Relaxed surfaces of Sc3Bi2Te (P63/mmc)

Miller indices refer to the conventional cell with roughly a = 4.2 Å, c = 21.2 Å. A slab's termination, or an adsorbate's site, needn't be the most stable one. Unless it was free, the lattice is the bulk crystal's, which may come from another functional.

A (10-16) slab (20 Bi, 30 Sc and 10 Te atoms), relaxed in r2SCAN:
60
Lattice="4.231 0 0 0 30.1658 0 0 0 27.4447" pbc="T T F"
Te 0 3.283 7.512
Sc 2.115 5.374 8.033
Bi 0 7.538 7.974
Bi 0 27.692 8.157
Sc 0 0.399 8.288
Sc 2.115 9.591 8.696
Bi 0 11.806 8.767
Bi 0 21.911 8.911
Sc 0 24.849 9.089
Sc 2.115 13.728 9.538
Te 0 16.015 9.749
Sc 0 19.148 9.773
Te 2.115 0.841 10.147
Sc 2.115 28.023 10.301
Sc 0 2.943 10.476
Bi 2.115 4.983 10.846
Bi 2.115 25.152 10.983
Sc 0 7.076 11.059
Sc 2.115 22.167 11.14
Bi 2.115 9.144 11.525
Bi 2.115 19.212 11.665
Sc 0 11.203 11.822
Sc 2.115 16.252 11.996
Te 2.115 13.269 12.353
Te 0 28.341 12.585
Sc 0 25.376 13.019
Sc 2.115 0.258 13.073
Bi 0 2.301 13.401
Bi 0 22.448 13.357
Sc 2.115 4.401 13.722
Sc 0 19.484 13.722
Bi 0 6.501 14.044
Bi 0 16.521 14.088
Sc 2.115 8.545 14.371
Sc 0 13.593 14.425
Te 0 10.627 14.86
Te 2.115 25.7 15.091
Sc 2.115 22.717 15.449
Sc 0 27.765 15.623
Bi 2.115 19.757 15.78
Bi 2.115 29.824 15.92
Sc 2.115 16.802 16.304
Sc 0 1.726 16.385
Bi 2.115 13.817 16.461
Bi 2.115 3.819 16.599
Sc 0 5.859 16.968
Sc 2.115 10.945 17.144
Te 2.115 7.962 17.298
Sc 0 19.821 17.672
Te 0 22.954 17.696
Sc 2.115 25.24 17.907
Sc 0 14.12 18.355
Bi 0 17.058 18.533
Bi 0 27.162 18.678
Sc 2.115 29.378 18.749
Sc 0 8.403 19.157
Bi 0 11.276 19.288
Sc 2.115 3.429 19.412
Bi 0 1.265 19.471
Te 0 5.52 19.933

A (10-15) slab (32 Bi, 48 Sc and 16 Te atoms), relaxed in r2SCAN:
96
Lattice="8.4619 0 0 2.1155 27.6096 0 0 0 25.8649" pbc="T T F"
Bi 2.115 24.267 7.824
Bi 6.347 24.252 7.827
Sc 2.115 27.017 8.012
Te 2.108 6.22 8.149
Te 6.354 6.221 8.149
Bi 2.118 10.423 8.323
Bi 6.344 10.423 8.324
Sc 4.23 8.299 8.618
Sc 8.462 8.313 8.618
Bi 2.115 14.672 8.825
Bi 6.347 14.664 8.793
Sc 4.23 12.49 8.949
Sc 8.462 12.487 8.948
Sc 2.044 3.471 9.135
Sc 6.418 3.471 9.134
Sc 6.346 21.757 9.145
Bi 2.282 0.565 9.169
Bi 6.18 0.566 9.169
Sc 2.116 21.719 9.162
Te 6.346 18.781 9.542
Sc 4.242 16.582 9.55
Sc 8.451 16.583 9.55
Te 2.116 18.793 9.558
Sc 4.365 25.067 9.879
Sc 8.328 25.067 9.879
Te 4.231 3.919 10.956
Te 8.462 3.937 11.038
Bi 4.224 22.208 10.976
Bi 8.469 22.208 10.975
Sc 2.107 6.057 11.126
Sc 6.354 6.055 11.126
Sc 8.462 0.947 11.291
Sc 4.231 0.962 11.37
Sc 2.117 10.183 11.404
Sc 6.344 10.186 11.403
Bi 4.231 8.082 11.468
Bi 8.461 8.088 11.473
Bi 4.227 12.257 11.811
Bi 8.466 12.255 11.81
Sc 4.257 19.33 11.776
Sc 8.436 19.33 11.776
Sc 2.115 14.335 11.885
Sc 6.347 14.334 11.851
Bi 2.116 25.664 11.988
Bi 6.346 25.68 12.083
Te 4.247 16.424 12.41
Te 8.446 16.425 12.41
Sc 6.347 22.721 12.938
Sc 2.115 22.773 12.927
Te 2.1 1.46 13.455
Te 6.362 1.46 13.455
Bi 2.115 19.814 13.782
Bi 6.346 19.83 13.877
Sc 4.231 3.55 13.98
Sc 8.461 3.55 14.013
Bi 2.119 5.627 14.054
Bi 6.343 5.629 14.054
Sc 4.205 26.164 14.089
Sc 8.488 26.164 14.089
Bi 2.115 9.803 14.397
Bi 6.347 9.796 14.392
Sc 4.229 7.701 14.461
Sc 8.464 7.699 14.462
Sc 2.115 16.923 14.495
Sc 6.347 16.937 14.574
Sc 4.239 11.827 14.739
Sc 8.454 11.829 14.739
Te 6.347 13.948 14.827
Te 2.116 13.965 14.908
Bi 4.238 23.286 14.889
Bi 8.455 23.286 14.89
Sc 4.097 20.427 15.986
Sc 8.596 20.427 15.986
Sc 2.105 1.302 16.315
Sc 6.357 1.301 16.315
Te 2.116 26.713 16.323
Te 6.346 26.7 16.307
Sc 4.303 14.413 16.73
Sc 8.391 14.413 16.731
Bi 4.064 17.319 16.696
Bi 8.629 17.318 16.696
Sc 2.116 23.737 16.72
Sc 6.346 23.775 16.703
Sc 2.116 5.394 16.916
Sc 6.346 5.397 16.917
Bi 4.232 3.212 17.04
Bi 8.461 3.221 17.072
Sc 2.116 9.585 17.247
Sc 6.347 9.571 17.247
Bi 4.229 7.462 17.542
Bi 8.465 7.461 17.541
Te 4.239 11.665 17.716
Te 8.455 11.664 17.716
Sc 6.346 18.477 17.853
Bi 2.115 21.242 18.038
Bi 6.347 21.227 18.041

A (10-12) slab (12 Bi, 18 Sc and 6 Te atoms), relaxed in r2SCAN with the first 18 atoms held:
36
Lattice="4.231 0 0 0 21.9169 0 0 0 28.6739" pbc="T T F"
Sc 0 3.277 12.054
Te 2.115 1.191 12.61
Te 0 12.15 12.61
Bi 2.115 15.798 12.609
Bi 0 19.46 12.612
Sc 2.115 10.064 13.166
Bi 0 8.093 13.763
Sc 2.115 6.058 14.337
Sc 0 17.016 14.337
Sc 2.115 20.614 14.317
Sc 2.115 13.419 14.356
Bi 0 4.023 14.911
Sc 2.115 2.052 15.508
Te 2.115 10.924 16.064
Bi 0 14.573 16.062
Bi 2.115 18.235 16.065
Te 0 21.883 16.064
Sc 0 8.839 16.62
Sc 2.115 15.819 8.414
Bi 0 17.554 9.005
Te 2.115 13.128 9.14
Sc 0 11.139 9.97
Bi 2.115 9.15 10.134
Sc 0 14.655 10.809
Sc 0 7.227 11.033
Sc 2.115 18.175 11.052
Bi 2.115 5.156 11.234
Bi 2.115 6.96 17.44
Sc 0 4.889 17.64
Sc 2.115 15.858 17.622
Sc 0 19.377 17.865
Bi 2.115 2.966 18.54
Sc 0 0.976 18.704
Te 2.115 20.905 19.534
Bi 0 16.478 19.669
Sc 2.115 18.214 20.26

A (10-17) slab (20 Bi, 30 Sc and 10 Te atoms), relaxed in r2SCAN with the first 23 atoms held:
60
Lattice="4.231 0 0 2.1155 32.9319 0 0 0 27.5401" pbc="T T F"
Te 2.115 30.463 12.046
Bi 2.115 8.512 12.05
Sc 2.115 27.444 12.192
Bi 2.115 24.502 12.433
Sc 4.231 10.503 12.575
Sc 2.115 21.517 12.621
Sc 4.231 32.531 12.666
Bi 2.115 18.532 12.809
Sc 2.115 15.589 13.049
Bi 4.231 1.59 13.192
Te 2.115 12.57 13.195
Sc 2.115 3.624 13.77
Bi 4.231 5.658 14.348
Te 4.231 27.609 14.345
Sc 4.231 24.591 14.491
Bi 4.231 21.648 14.731
Sc 2.115 7.649 14.874
Sc 4.231 18.663 14.919
Sc 2.115 29.677 14.965
Bi 4.231 15.678 15.107
Sc 4.231 12.735 15.348
Te 4.231 9.717 15.494
Bi 4.231 31.668 15.49
Te 4.231 3.147 7.43
Bi 2.115 30.351 7.552
Sc 4.231 0.245 7.949
Bi 2.115 24.69 7.87
Sc 2.115 5.142 8.187
Sc 2.115 27.557 8.296
Bi 4.231 7.267 8.357
Sc 2.115 22.117 8.749
Sc 2.115 9.206 9.263
Bi 4.231 11.351 9.537
Sc 4.231 30.399 9.746
Te 2.115 0.453 9.837
Sc 4.231 24.44 10.226
Bi 4.231 27.451 10.193
Sc 4.231 2.501 10.355
Sc 2.115 13.185 10.434
Bi 4.231 21.19 10.413
Te 4.231 15.365 10.778
Bi 2.115 4.475 10.951
Sc 4.231 18.247 10.972
Sc 4.231 6.505 11.412
Sc 4.231 0.804 16.133
Bi 2.115 2.928 16.604
Sc 2.115 21.545 16.599
Te 2.115 24.668 16.76
Sc 2.115 15.822 16.979
Sc 4.231 26.902 17.108
Bi 2.115 18.748 17.214
Sc 2.115 10.039 17.341
Sc 4.231 5.023 17.397
Bi 2.115 12.894 17.571
Te 2.115 7.111 17.814
Bi 2.115 28.741 17.965
Sc 4.231 30.92 18.256
Bi 2.115 32.82 19.105
Sc 2.115 2.072 19.329
Te 4.231 3.9 20.054

A (10-15) slab (16 Bi, 24 Sc and 8 Te atoms), relaxed in r2SCAN with the first 17 atoms held:
48
Lattice="4.231 0 0 2.1155 27.6096 0 0 0 26.5889" pbc="T T F"
Sc 4.231 20.316 11.601
Bi 4.231 17.403 12.283
Te 2.115 26.61 12.286
Sc 2.115 1.142 12.553
Bi 4.231 3.193 12.74
Sc 2.115 23.658 12.932
Sc 2.115 5.295 12.971
Sc 4.231 14.542 13.01
Bi 4.231 7.397 13.203
Sc 2.115 9.448 13.389
Te 4.231 11.59 13.656
Bi 2.115 20.796 13.66
Sc 2.115 17.884 14.342
Bi 2.115 14.972 15.024
Te 4.231 24.179 15.027
Sc 2.115 26.321 15.294
Bi 2.115 0.762 15.481
Bi 2.115 25.179 7.939
Sc 4.231 0.28 8.098
Sc 2.115 22.545 9.202
Bi 2.115 19.683 9.347
Te 2.115 1.55 9.509
Bi 2.115 5.715 9.756
Sc 4.231 3.689 9.949
Sc 4.231 26.081 10.081
Bi 2.115 9.875 10.259
Sc 4.231 7.735 10.359
Sc 2.115 17.046 10.444
Sc 4.231 11.828 10.836
Te 2.115 14.048 10.809
Bi 4.231 23.232 10.983
Sc 4.231 2.874 15.78
Sc 4.231 21.053 15.827
Bi 2.115 4.971 15.867
Sc 2.115 12.127 15.913
Sc 4.231 7.038 16.148
Te 2.115 9.153 16.303
Bi 4.231 18.243 16.545
Sc 4.231 15.376 16.863
Te 2.115 21.941 17.793
Sc 4.231 24.052 17.855
Bi 4.231 12.612 18.019
Sc 4.231 9.739 18.119
Sc 2.115 0.61 18.345
Bi 2.115 26.054 18.424
Sc 2.115 4.822 18.703
Bi 4.231 2.69 18.909
Te 4.231 6.93 19.119

A (10-11) slab (12 Bi, 18 Sc and 6 Te atoms), relaxed in r2SCAN with the first 21 atoms held:
36
Lattice="4.231 0 0 2.1155 20.9779 0 0 0 29.6216" pbc="T T F"
Bi 2.115 0.206 11.95
Sc 4.231 8.889 12.25
Bi 2.115 17.572 12.55
Bi 2.115 6.976 13.151
Te 4.231 13.973 13.152
Sc 4.231 1.625 13.443
Sc 2.115 12.008 14.044
Sc 4.231 5.13 14.064
Sc 4.231 19.058 14.054
Sc 2.115 15.512 14.666
Te 2.115 3.164 14.956
Bi 4.231 10.162 14.957
Bi 2.115 20.544 15.558
Sc 2.115 8.249 15.858
Bi 4.231 16.932 16.158
Bi 4.231 6.336 16.759
Te 2.115 13.333 16.76
Sc 2.115 0.986 17.05
Sc 2.115 4.49 17.672
Sc 4.231 11.368 17.652
Sc 2.115 18.418 17.662
Sc 2.115 16.917 8.36
Bi 4.231 18.718 8.69
Te 2.115 14.401 9.552
Sc 2.115 19.648 10.608
Sc 4.231 12.585 10.689
Sc 4.231 16.179 10.931
Bi 2.115 10.64 11.134
Te 4.231 2.546 18.427
Bi 2.115 9.616 18.769
Sc 4.231 7.571 19.342
Bi 4.231 19.74 19.309
Sc 4.231 0.487 20.426
Bi 2.115 5.797 20.526
Sc 4.231 3.805 20.999
Te 2.115 1.913 22.002

A (0001) slab (8 Bi, 12 Sc and 4 Te atoms), relaxed in r2SCAN:
24
Lattice="4.231 0 0 0 7.3282 0 0 0 35.5555" pbc="T T F"
Te 0 7.129 7.463
Sc 2.115 0.895 9.143
Sc 0 5.157 9.456
Bi 0 2.475 10.636
Bi 2.115 6.118 11.105
Sc 2.115 3.556 12.584
Sc 0 0.17 12.665
Bi 0 4.92 14.275
Bi 2.115 1.245 14.405
Sc 0 2.528 15.99
Sc 2.115 6.079 15.987
Te 0 0.029 17.749
Te 2.115 3.693 17.806
Sc 0 2.415 19.568
Sc 2.115 6.192 19.565
Bi 0 4.909 21.151
Bi 2.115 1.256 21.281
Sc 2.115 3.835 22.891
Sc 0 7.22 22.971
Bi 0 2.454 24.45
Bi 2.115 6.14 24.919
Sc 2.115 1.493 26.099
Sc 0 4.559 26.412
Te 2.115 3.465 28.093

A (20-23) slab (24 Bi, 36 Sc and 12 Te atoms), relaxed in r2SCAN with the first 44 atoms held:
72
Lattice="4.231 0 0 2.1155 42.7484 0 0 0 30.2139" pbc="T T F"
Sc 2.115 32.898 11.846
Bi 2.115 6.114 12.302
Bi 4.231 20.373 12.305
Sc 4.231 39.922 12.451
Bi 2.115 16.722 12.598
Bi 4.231 30.981 12.6
Sc 2.115 36.337 12.761
Te 4.231 13.086 12.894
Sc 4.231 4.198 13.056
Sc 2.115 28.999 13.337
Sc 2.115 11.052 13.617
Te 2.115 2.164 13.779
Sc 2.115 21.661 13.912
Bi 4.231 27.017 14.073
Bi 2.115 41.276 14.075
Sc 4.231 18.076 14.222
Bi 4.231 9.136 14.371
Bi 4.231 37.626 14.368
Sc 2.115 14.492 14.532
Te 2.115 33.989 14.664
Sc 2.115 25.101 14.827
Sc 2.115 7.154 15.107
Sc 4.231 31.955 15.387
Te 4.231 23.067 15.55
Sc 4.231 42.564 15.682
Bi 4.231 5.172 15.843
Bi 2.115 19.43 15.846
Sc 2.115 38.98 15.992
Bi 4.231 15.78 16.138
Bi 2.115 30.039 16.141
Sc 4.231 35.395 16.302
Te 2.115 12.144 16.435
Sc 2.115 3.255 16.597
Sc 4.231 28.057 16.877
Sc 4.231 10.11 17.157
Te 4.231 1.221 17.32
Sc 4.231 20.719 17.453
Bi 2.115 26.075 17.614
Bi 4.231 40.334 17.616
Sc 2.115 17.134 17.763
Bi 2.115 8.194 17.911
Bi 2.115 36.683 17.909
Te 4.231 33.047 18.205
Sc 4.231 24.158 18.368
Sc 2.115 16.413 8.382
Bi 4.231 18.185 8.85
Te 2.115 13.799 9.348
Sc 4.231 37.399 10.171
Sc 4.231 11.889 10.336
Bi 2.115 39.201 10.498
Bi 2.115 9.917 10.649
Sc 2.115 18.955 10.838
Sc 4.231 15.459 10.873
Te 4.231 34.78 11.05
Sc 4.231 8.106 11.723
Sc 4.231 6.202 18.491
Sc 2.115 31.072 18.781
Te 2.115 22.162 18.955
Sc 2.115 41.607 19.326
Sc 4.231 38.091 19.358
Bi 4.231 18.317 19.521
Bi 2.115 4.391 19.563
Bi 4.231 29.218 19.833
Sc 4.231 2.419 19.88
Sc 2.115 27.139 20.27
Sc 2.115 19.949 20.777
Te 2.115 0.51 20.866
Bi 4.231 25.252 21.307
Bi 2.115 38.87 21.348
Sc 2.115 23.223 21.616
Sc 4.231 40.64 21.818
Te 4.231 21.25 22.46
